Relaxed surfaces of NiPt7 (P-43m)

Miller indices refer to the conventional cell with roughly a = 7.8 Å. A slab's termination, or an adsorbate's site, needn't be the most stable one. Unless it was free, the lattice is the bulk crystal's, which may come from another functional.

A (100) slab (8 Ni and 56 Pt atoms, net moment 17 μB), relaxed in r2SCAN:
64
Lattice="7.8189 0 0 0 7.8189 0 0 0 27.8032" pbc="T T F"
Pt 6.892 0.927 7.229
Pt 2.89 0.973 7.169
Pt 0.973 2.89 7.169
Pt 4.89 2.929 7.193
Pt 2.929 4.89 7.193
Pt 6.846 4.929 7.169
Pt 4.929 6.846 7.169
Pt 0.927 6.892 7.229
Ni 0.926 0.926 9.091
Pt 4.935 0.948 9.072
Pt 2.898 2.898 9.075
Pt 6.871 2.884 9.072
Pt 0.948 4.935 9.072
Pt 4.921 4.921 9.075
Pt 2.884 6.871 9.072
Ni 6.893 6.893 9.091
Pt 2.872 0.939 10.937
Ni 6.889 0.93 10.929
Pt 0.939 2.872 10.937
Pt 6.88 4.946 10.937
Ni 0.93 6.889 10.929
Pt 4.946 6.88 10.937
Pt 4.919 2.9 10.964
Pt 2.9 4.919 10.964
Pt 0.935 0.935 12.85
Pt 6.884 6.884 12.85
Pt 4.918 0.963 12.899
Pt 2.914 2.914 12.905
Pt 6.856 2.901 12.899
Pt 0.963 4.918 12.899
Pt 4.905 4.905 12.905
Pt 2.901 6.856 12.899
Pt 2.901 0.963 14.905
Pt 0.963 2.901 14.905
Pt 4.905 2.914 14.898
Pt 2.914 4.905 14.898
Pt 6.856 4.918 14.905
Pt 4.918 6.856 14.905
Pt 6.884 0.935 14.954
Pt 0.935 6.884 14.954
Pt 2.9 2.9 16.839
Pt 4.919 4.919 16.839
Ni 0.93 0.93 16.874
Pt 4.946 0.939 16.866
Pt 6.88 2.872 16.866
Pt 0.939 4.946 16.866
Pt 2.872 6.88 16.866
Ni 6.889 6.889 16.874
Pt 2.884 0.948 18.731
Ni 6.893 0.926 18.712
Pt 0.948 2.884 18.731
Pt 4.921 2.898 18.728
Pt 2.898 4.921 18.728
Pt 6.871 4.935 18.731
Ni 0.926 6.893 18.712
Pt 4.935 6.871 18.731
Pt 0.927 0.927 20.574
Pt 4.929 0.973 20.634
Pt 2.929 2.929 20.61
Pt 6.846 2.89 20.634
Pt 0.973 4.929 20.634
Pt 4.89 4.89 20.61
Pt 2.89 6.846 20.634
Pt 6.892 6.892 20.574
